Relaxed structures: In0.875Ga0.125As/In0.75Ga0.25As on InAs(001)

Each layer is strained to the substrate's lattice, and an alloy is one quasirandom cell.

A superlattice of the two layers (As48Ga8In40), relaxed in r2SCAN:
96
Lattice="8.6069 0 0 0 8.6069 0 0 0 35.5012" pbc="T T T"
In 0.008 8.605 0.724
In 0.007 4.303 0.769
Ga 4.297 4.303 0.786
In 4.298 8.606 0.771
As 6.469 0.002 2.242
As 2.247 4.292 2.2
As 6.361 4.301 2.175
As 2.141 0.011 2.266
In 6.443 2.168 3.734
In 2.167 6.439 3.729
In 6.443 6.438 3.718
In 2.168 2.168 3.776
As 8.604 6.445 5.221
As 4.309 6.457 5.243
As 4.328 2.148 5.291
As 8.586 2.158 5.268
In 4.33 4.325 6.771
In 8.583 4.323 6.766
In 4.329 8.583 6.779
In 8.581 8.582 6.775
As 2.152 4.303 8.231
As 6.458 4.4 8.325
As 2.161 8.605 8.256
As 6.443 8.501 8.352
In 2.174 2.165 9.748
In 6.441 2.161 9.749
In 2.168 6.44 9.748
Ga 6.438 6.433 9.751
As 8.507 6.463 11.128
As 0.003 2.138 11.218
As 4.401 6.363 11.202
As 4.309 2.243 11.289
Ga 4.33 4.321 12.647
In 8.59 4.325 12.658
In 4.328 8.584 12.673
In 8.585 8.58 12.701
As 2.257 4.329 14.033
As 6.357 4.307 14.082
As 2.17 8.589 14.173
As 6.44 8.605 14.225
In 2.195 2.201 15.609
In 2.196 6.412 15.649
In 6.417 2.2 15.662
In 6.416 6.409 15.669
As 0.018 2.176 17.104
As 0.009 6.433 17.115
As 4.29 2.262 17.216
As 4.299 6.351 17.228
In 0.008 0.002 18.609
In 4.298 0.003 18.611
In 0.008 4.304 18.648
Ga 4.298 4.306 18.633
As 6.34 4.306 20.037
As 2.269 4.315 20.062
As 2.165 8.595 20.13
As 6.446 8.605 20.106
In 2.218 2.167 21.592
In 6.392 2.168 21.584
In 2.22 6.44 21.64
In 6.396 6.439 21.597
As 8.605 2.163 22.995
As 8.59 6.449 23.043
As 4.307 2.152 23.203
As 4.332 6.458 23.247
Ga 4.32 0.024 24.548
In 8.579 0.025 24.522
Ga 4.321 4.284 24.54
In 8.58 4.284 24.517
As 2.253 0.002 25.901
As 2.244 4.303 25.874
As 6.342 0.102 25.991
As 6.356 4.209 25.964
In 2.199 2.167 27.395
Ga 6.385 2.173 27.394
In 2.212 6.441 27.395
In 6.399 6.445 27.395
As 8.498 2.142 28.727
As 0.001 6.469 28.819
As 4.394 2.243 28.886
As 4.307 6.363 28.977
In 4.325 0.023 30.341
In 8.582 0.027 30.319
Ga 4.327 4.284 30.315
In 8.586 4.281 30.271
As 2.245 4.277 31.673
As 6.364 4.299 31.723
As 2.156 0.018 31.816
As 6.448 0.002 31.868
In 2.195 6.405 33.249
In 2.194 2.196 33.289
In 6.417 2.198 33.31
In 6.419 6.406 33.302
As 0.009 2.174 34.746
As 0.018 6.43 34.734
As 4.298 2.257 34.875
As 4.29 6.345 34.862
